Relaxed structures from a DFT study of these cases:
- atomic Cl on the Al/Ir-terminated IrAl(110) surface; 2.0 Cl atoms/nm²
- subsurface interstitial Cl under the Al/Ir-terminated IrAl(110) surface; 2.0 Cl atoms/nm²

They can include metastable forms, forms that only their symmetry keeps from distorting, and reference structures, such as a clean host or a free molecule. Many lattices were held, and may come from another functional. Learned potentials proposed many of the starting structures, and made any amorphous part.

A slab (24 Al, 1 Cl and 24 Ir atoms), relaxed in rev-vdW-DF2 with the first 16 atoms held:
49
Lattice="7.3646 0 0 -2.4549 6.9434 0 0 0 24.1" pbc="T T F"
Al 3.682 0 5.5
Ir 6.137 0.868 5.5
Al 1.227 1.736 5.5
Ir 3.682 2.604 5.5
Al -1.227 3.472 5.5
Ir 1.227 4.34 5.5
Al 3.682 5.207 5.5
Ir -1.227 6.075 5.5
Al 0 0 7.626
Ir 2.455 0.868 7.626
Al 4.91 1.736 7.626
Ir 0 2.604 7.626
Al 2.455 3.472 7.626
Ir 4.91 4.34 7.626
Al 0 5.207 7.626
Ir 2.455 6.075 7.626
Al 3.683 0.002 9.739
Al 1.23 1.738 9.738
Al -1.226 3.474 9.738
Al 3.685 5.209 9.739
Ir 6.141 0.872 9.75
Ir 3.683 2.604 9.753
Ir 1.232 4.345 9.754
Ir -1.226 6.075 9.753
Al 0.002 0.002 11.892
Ir 2.455 0.866 11.859
Al 4.914 1.736 11.891
Ir 0.006 2.61 11.854
Al 2.452 3.475 11.898
Ir 4.911 4.337 11.859
Al 0.006 5.204 11.898
Ir 2.461 6.082 11.865
Ir 3.682 2.6 13.945
Ir -1.227 6.07 13.946
Ir 6.156 0.891 13.952
Al 1.232 1.732 14.038
Al 6.135 3.473 14.036
Ir 1.218 4.323 13.98
Al 3.676 5.215 14.022
Al 1.238 6.938 14.024
Ir 2.463 0.842 16.017
Ir -0.077 2.496 16.046
Ir 4.885 4.338 16.015
Ir 2.441 6.052 16.018
Al 4.876 1.697 16.293
Al 2.465 3.447 16.283
Al -0.023 5.209 16.298
Al 4.888 6.899 16.294
Cl 0.67 3.605 18.158

A slab (24 Al, 1 Cl and 24 Ir atoms), relaxed in rev-vdW-DF2 with the first 16 atoms held:
49
Lattice="7.3646 0 0 -2.4549 6.9434 0 0 0 24.1" pbc="T T F"
Al 3.682 0 5.5
Ir 6.137 0.868 5.5
Al 1.227 1.736 5.5
Ir 3.682 2.604 5.5
Al -1.227 3.472 5.5
Ir 1.227 4.34 5.5
Al 3.682 5.207 5.5
Ir -1.227 6.075 5.5
Al 0 0 7.626
Ir 2.455 0.868 7.626
Al 4.91 1.736 7.626
Ir 0 2.604 7.626
Al 2.455 3.472 7.626
Ir 4.91 4.34 7.626
Al 0 5.207 7.626
Ir 2.455 6.075 7.626
Al 3.685 0.001 9.737
Al 1.229 1.738 9.734
Al -1.227 3.474 9.736
Al 3.683 5.208 9.741
Ir 6.137 0.866 9.756
Ir 3.686 2.607 9.752
Ir 1.229 4.344 9.752
Ir -1.229 6.074 9.756
Al 0.006 0.008 11.896
Ir 2.462 0.876 11.85
Al 4.921 1.739 11.894
Ir 0.006 2.613 11.85
Al 2.461 3.479 11.886
Ir 4.913 4.344 11.873
Al 0 5.219 11.894
Ir 2.459 6.08 11.873
Ir 3.688 2.599 13.948
Ir 1.222 4.344 13.948
Al 3.691 0.009 14.048
Ir 6.157 0.887 13.965
Al 1.234 1.744 14.012
Al -1.221 3.483 14.048
Al 3.686 5.213 14.034
Ir -1.215 6.101 13.965
Ir 2.473 0.976 16.041
Ir 0.093 2.656 16.04
Ir 4.936 4.372 16.036
Ir 2.477 6.111 16.036
Al 4.925 1.776 16.251
Al 2.521 3.565 16.256
Al 0.033 5.235 16.25
Al 4.874 6.892 16.285
Cl 0.817 1.151 18.127

A slab (24 Al, 1 Cl and 24 Ir atoms), relaxed in rev-vdW-DF2 with the first 16 atoms held:
49
Lattice="7.3646 0 0 -2.4549 6.9434 0 0 0 24.1" pbc="T T F"
Al 3.682 0 5.5
Ir 6.137 0.868 5.5
Al 1.227 1.736 5.5
Ir 3.682 2.604 5.5
Al -1.227 3.472 5.5
Ir 1.227 4.34 5.5
Al 3.682 5.207 5.5
Ir -1.227 6.075 5.5
Al 0 0 7.626
Ir 2.455 0.868 7.626
Al 4.91 1.736 7.626
Ir 0 2.604 7.626
Al 2.455 3.472 7.626
Ir 4.91 4.34 7.626
Al 0 5.207 7.626
Ir 2.455 6.075 7.626
Al 3.669 0.014 9.722
Ir 3.68 2.628 9.72
Ir 1.229 4.312 9.728
Al 3.72 5.199 9.727
Ir -1.226 6.074 9.741
Ir 6.142 0.881 9.768
Al 1.213 1.755 9.784
Al -1.19 3.499 9.792
Al 4.93 1.978 11.748
Ir 2.403 5.942 11.696
Ir 2.446 0.914 11.816
Al 0.016 0.066 11.901
Ir 4.935 4.418 11.931
Ir 0.035 2.629 12.006
Al 2.548 3.436 11.987
Al 0.013 5.215 11.953
Cl 4.88 0.513 13.411
Ir -1.178 6.251 13.916
Ir 1.444 4.418 13.993
Ir 3.949 2.944 14.297
Al -0.967 3.759 14.308
Al 1.647 1.859 14.399
Al 3.87 5.4 14.447
Ir 6.617 1.279 14.602
Al 0.97 6.692 14.934
Ir 0.406 3.018 16.427
Ir 5.326 4.688 16.394
Ir 2.821 6.399 16.53
Ir 2.817 1.281 16.623
Al 5.252 2.105 16.641
Al 2.807 3.856 16.589
Al 0.435 0.314 16.682
Al 0.312 5.479 17.214

A slab (24 Al, 1 Cl and 24 Ir atoms), relaxed in rev-vdW-DF2 with the first 16 atoms held:
49
Lattice="7.3646 0 0 -2.4549 6.9434 0 0 0 24.1" pbc="T T F"
Al 3.682 0 5.5
Ir 6.137 0.868 5.5
Al 1.227 1.736 5.5
Ir 3.682 2.604 5.5
Al -1.227 3.472 5.5
Ir 1.227 4.34 5.5
Al 3.682 5.207 5.5
Ir -1.227 6.075 5.5
Al 0 0 7.626
Ir 2.455 0.868 7.626
Al 4.91 1.736 7.626
Ir 0 2.604 7.626
Al 2.455 3.472 7.626
Ir 4.91 4.34 7.626
Al 0 5.207 7.626
Ir 2.455 6.075 7.626
Ir 6.138 0.865 9.74
Al 1.214 1.75 9.721
Ir 1.226 4.365 9.719
Ir -1.225 6.048 9.729
Al 1.264 6.936 9.729
Ir 3.687 2.617 9.768
Al 6.122 3.491 9.783
Al 3.719 5.233 9.792
Ir 2.402 0.738 11.698
Al 2.472 3.709 11.749
Ir -0.01 2.647 11.812
Al 4.925 1.799 11.903
Ir 2.481 6.152 11.932
Al 0.013 0.005 11.953
Ir 4.942 4.361 12.004
Al 0.095 5.169 11.985
Cl 2.424 2.248 13.421
Ir 6.19 1.04 13.916
Ir -1.006 6.148 13.987
Ir 1.499 4.684 14.3
Al 3.947 5.491 14.307
Al -0.799 3.591 14.395
Al 3.874 0.194 14.455
Ir 4.17 3.012 14.604
Al 0.973 1.468 14.946
Ir 5.324 4.758 16.425
Ir 2.886 6.426 16.397
Ir 2.828 1.194 16.54
Ir 0.373 3.02 16.622
Al 2.805 3.842 16.636
Al 0.36 5.595 16.593
Al 5.357 2.052 16.679
Al 0.329 0.271 17.232

A slab (24 Al, 1 Cl and 24 Ir atoms), relaxed in rev-vdW-DF2 with the first 16 atoms held:
49
Lattice="7.3646 0 0 -2.4549 6.9434 0 0 0 24.1" pbc="T T F"
Al 3.682 0 5.5
Ir 6.137 0.868 5.5
Al 1.227 1.736 5.5
Ir 3.682 2.604 5.5
Al -1.227 3.472 5.5
Ir 1.227 4.34 5.5
Al 3.682 5.207 5.5
Ir -1.227 6.075 5.5
Al 0 0 7.626
Ir 2.455 0.868 7.626
Al 4.91 1.736 7.626
Ir 0 2.604 7.626
Al 2.455 3.472 7.626
Ir 4.91 4.34 7.626
Al 0 5.207 7.626
Ir 2.455 6.075 7.626
Ir 6.143 0.879 9.734
Ir 3.69 2.563 9.715
Ir 1.186 4.333 9.715
Al 3.682 5.207 9.742
Ir -1.219 6.084 9.734
Al 1.201 1.698 9.797
Al 6.142 3.451 9.785
Al 1.206 6.94 9.785
Al 2.399 3.392 11.634
Ir 4.916 4.296 11.788
Ir 2.411 6.067 11.788
Al 4.865 6.881 11.917
Ir 2.418 0.806 11.967
Al 4.819 1.715 11.993
Ir -0.046 2.548 11.967
Al 0.011 5.114 11.993
Cl 2.704 3.824 13.748
Ir 6.021 0.659 13.959
Ir -1.385 5.897 13.958
Al 1.032 1.458 14.276
Al 5.699 3.265 14.295
Al 1.18 6.46 14.298
Ir 3.646 1.903 14.442
Ir 0.579 4.072 14.444
Al 3.803 5.375 14.854
Ir 2.103 0.376 16.364
Ir -0.344 2.105 16.365
Ir 4.583 3.796 16.548
Ir 2.057 5.583 16.55
Al 2.104 2.972 16.618
Al 4.653 1.166 16.677
Al -0.447 4.773 16.68
Al 4.645 6.564 17.058

A slab (24 Al, 1 Cl and 24 Ir atoms), relaxed in rev-vdW-DF2 with the first 16 atoms held:
49
Lattice="7.3646 0 0 -2.4549 6.9434 0 0 0 24.1" pbc="T T F"
Al 3.682 0 5.5
Ir 6.137 0.868 5.5
Al 1.227 1.736 5.5
Ir 3.682 2.604 5.5
Al -1.227 3.472 5.5
Ir 1.227 4.34 5.5
Al 3.682 5.207 5.5
Ir -1.227 6.075 5.5
Al 0 0 7.626
Ir 2.455 0.868 7.626
Al 4.91 1.736 7.626
Ir 0 2.604 7.626
Al 2.455 3.472 7.626
Ir 4.91 4.34 7.626
Al 0 5.207 7.626
Ir 2.455 6.075 7.626
Ir 6.134 0.863 9.746
Ir 3.701 2.605 9.727
Ir 1.226 4.337 9.693
Ir -1.232 6.093 9.727
Al 3.681 0.019 9.754
Al 1.239 1.725 9.762
Al 6.123 3.479 9.761
Al 3.701 5.213 9.754
Ir 0.001 2.605 11.748
Ir 2.485 0.876 11.83
Al 2.48 3.413 11.844
Ir 4.908 4.371 11.83
Al -0.063 5.212 11.844
Ir 2.41 6.011 11.765
Al 7.31 0.035 12.074
Al 4.961 1.696 12.075
Ir 1.027 4.056 13.822
Ir 3.815 2.931 13.945
Ir -0.964 6.31 13.944
Ir 6.73 1.705 14.206
Cl 2.328 5.897 14.161
Al 1.791 1.757 14.754
Al -1.395 4.01 14.752
Al 4.553 1 15.189
Al 4.335 6.361 15.188
Ir 0.528 3.349 16.547
Ir 2.993 1.658 16.913
Ir 5.476 5.11 16.911
Al 2.964 4.236 17.084
Al 0.553 5.942 17.086
Ir 3.034 6.893 17.225
Al 0.584 0.856 17.316
Al 5.523 2.571 17.315

A slab (24 Al, 1 Cl and 24 Ir atoms), relaxed in rev-vdW-DF2 with the first 16 atoms held:
49
Lattice="7.3646 0 0 -2.4549 6.9434 0 0 0 24.1" pbc="T T F"
Al 3.682 0 5.5
Ir 6.137 0.868 5.5
Al 1.227 1.736 5.5
Ir 3.682 2.604 5.5
Al -1.227 3.472 5.5
Ir 1.227 4.34 5.5
Al 3.682 5.207 5.5
Ir -1.227 6.075 5.5
Al 0 0 7.626
Ir 2.455 0.868 7.626
Al 4.91 1.736 7.626
Ir 0 2.604 7.626
Al 2.455 3.472 7.626
Ir 4.91 4.34 7.626
Al 0 5.207 7.626
Ir 2.455 6.075 7.626
Al 1.227 1.733 9.738
Al 6.135 3.47 9.738
Al 3.681 5.205 9.738
Al 1.225 6.941 9.738
Ir 6.134 0.863 9.751
Ir 3.681 2.603 9.752
Ir 1.224 4.334 9.754
Ir -1.228 6.074 9.752
Ir 2.456 0.868 11.858
Al 4.909 1.733 11.891
Ir -0.005 2.597 11.865
Al 2.45 3.474 11.898
Ir 4.91 4.341 11.858
Al 0.004 5.203 11.898
Ir 2.45 6.069 11.855
Al 4.907 6.942 11.891
Ir 3.683 2.608 13.945
Ir -1.224 6.078 13.945
Al 3.679 0.003 14.038
Ir 6.12 0.845 13.952
Al 1.218 1.741 14.023
Al -1.22 3.464 14.023
Ir 1.238 4.355 13.982
Al 3.686 5.206 14.038
Ir 2.447 0.894 16.016
Ir 0.015 2.626 16.018
Ir 4.936 4.341 16.016
Ir 2.532 6.186 16.047
Al 0.035 0.036 16.295
Al 4.932 1.781 16.295
Al 2.48 3.471 16.289
Al -0.007 5.231 16.288
Cl 1.759 5.096 18.158

A slab (24 Al, 1 Cl and 24 Ir atoms), relaxed in rev-vdW-DF2 with the first 16 atoms held:
49
Lattice="7.3646 0 0 -2.4549 6.9434 0 0 0 24.1" pbc="T T F"
Al 3.682 0 5.5
Ir 6.137 0.868 5.5
Al 1.227 1.736 5.5
Ir 3.682 2.604 5.5
Al -1.227 3.472 5.5
Ir 1.227 4.34 5.5
Al 3.682 5.207 5.5
Ir -1.227 6.075 5.5
Al 0 0 7.626
Ir 2.455 0.868 7.626
Al 4.91 1.736 7.626
Ir 0 2.604 7.626
Al 2.455 3.472 7.626
Ir 4.91 4.34 7.626
Al 0 5.207 7.626
Ir 2.455 6.075 7.626
Al 3.633 0.021 9.687
Ir 6.16 0.9 9.706
Al 3.719 5.168 9.687
Al 1.205 1.73 9.806
Ir 3.668 2.592 9.76
Al 6.139 3.448 9.806
Ir 1.214 4.319 9.767
Ir -1.233 6.058 9.76
Ir 2.543 6.199 11.566
Ir 2.458 0.8 11.901
Al 2.424 3.369 11.911
Ir 4.844 4.318 11.9
Al -0.081 5.144 11.906
Al 4.871 1.769 11.964
Ir -0.015 2.583 11.992
Al -2.41 6.918 11.962
Cl 2.071 5.516 13.589
Ir 6.068 0.772 13.989
Ir 3.51 2.523 14.046
Ir -1.239 5.885 14.033
Al 1.093 1.439 14.374
Al 5.906 3.248 14.378
Ir 0.901 3.872 14.482
Al 3.438 0.157 14.639
Al 3.926 5.037 14.649
Ir -0.251 2.238 16.436
Ir 2.281 5.823 16.516
Ir 2.165 0.614 16.551
Al 2.275 3.189 16.638
Ir 4.77 3.981 16.558
Al -0.201 4.94 16.64
Al 4.694 1.435 16.818
Al 4.704 6.633 16.853

A slab (24 Al, 1 Cl and 24 Ir atoms), relaxed in rev-vdW-DF2 with the first 16 atoms held:
49
Lattice="7.3646 0 0 -2.4549 6.9434 0 0 0 24.1" pbc="T T F"
Al 3.682 0 5.5
Ir 6.137 0.868 5.5
Al 1.227 1.736 5.5
Ir 3.682 2.604 5.5
Al -1.227 3.472 5.5
Ir 1.227 4.34 5.5
Al 3.682 5.207 5.5
Ir -1.227 6.075 5.5
Al 0 0 7.626
Ir 2.455 0.868 7.626
Al 4.91 1.736 7.626
Ir 0 2.604 7.626
Al 2.455 3.472 7.626
Ir 4.91 4.34 7.626
Al 0 5.207 7.626
Ir 2.455 6.075 7.626
Al 3.685 0.004 9.737
Al 1.23 1.738 9.738
Al -1.226 3.475 9.738
Al 3.685 5.211 9.738
Ir 6.142 0.874 9.753
Ir 3.684 2.606 9.752
Ir 1.232 4.345 9.75
Ir -1.226 6.078 9.752
Al 7.362 0.006 11.897
Ir 2.457 0.869 11.857
Al 4.917 1.735 11.897
Ir 0.005 2.61 11.864
Al 2.458 3.476 11.89
Ir 4.911 4.341 11.858
Al 0.005 5.21 11.89
Ir 2.462 6.085 11.855
Ir 3.684 2.599 13.944
Ir 1.246 4.364 13.948
Ir -1.23 6.074 13.942
Al 3.681 0.002 14.036
Ir 6.128 0.854 13.981
Al 1.221 1.745 14.021
Al -1.217 3.468 14.024
Al 3.686 5.205 14.04
Ir 2.431 0.869 16.013
Ir -0.011 2.586 16.018
Ir 4.919 4.315 16.019
Ir 2.373 5.967 16.047
Al 4.888 1.738 16.303
Al 2.435 3.43 16.294
Al -0.034 5.172 16.295
Al -2.443 6.92 16.28
Cl 5.564 0.144 18.158

A slab (24 Al, 1 Cl and 24 Ir atoms), relaxed in rev-vdW-DF2 with the first 16 atoms held:
49
Lattice="7.3646 0 0 -2.4549 6.9434 0 0 0 24.1" pbc="T T F"
Al 3.682 0 5.5
Ir 6.137 0.868 5.5
Al 1.227 1.736 5.5
Ir 3.682 2.604 5.5
Al -1.227 3.472 5.5
Ir 1.227 4.34 5.5
Al 3.682 5.207 5.5
Ir -1.227 6.075 5.5
Al 0 0 7.626
Ir 2.455 0.868 7.626
Al 4.91 1.736 7.626
Ir 0 2.604 7.626
Al 2.455 3.472 7.626
Ir 4.91 4.34 7.626
Al 0 5.207 7.626
Ir 2.455 6.075 7.626
Al 3.683 0.001 9.745
Ir 6.135 0.865 9.745
Al 1.235 1.734 9.739
Al 6.134 3.475 9.74
Ir 1.233 4.345 9.747
Al 3.681 5.208 9.747
Ir 3.684 2.607 9.756
Ir -1.227 6.076 9.754
Ir 0.003 2.601 11.834
Al 7.359 0.001 11.889
Ir 2.461 0.872 11.87
Al 4.902 1.736 11.892
Al 2.451 3.473 11.902
Ir 4.908 4.34 11.881
Al 0.011 5.202 11.886
Ir 2.451 6.074 11.866
Ir -1.207 6.091 13.93
Ir 6.092 0.835 13.954
Al 1.193 1.736 14.04
Ir 3.664 2.592 13.986
Al -1.202 3.447 13.994
Ir 1.238 4.338 13.997
Al 3.653 5.237 14.1
Al 1.276 6.886 14.125
Ir 2.424 0.795 16.018
Ir 5 4.355 15.981
Ir -0.118 2.453 16.083
Al 4.901 6.883 16.131
Al 4.892 1.775 16.194
Al 2.601 3.72 16.201
Al 0.071 5.268 16.266
Ir 0.968 3.766 17.873
Cl 3.842 1.016 18.072
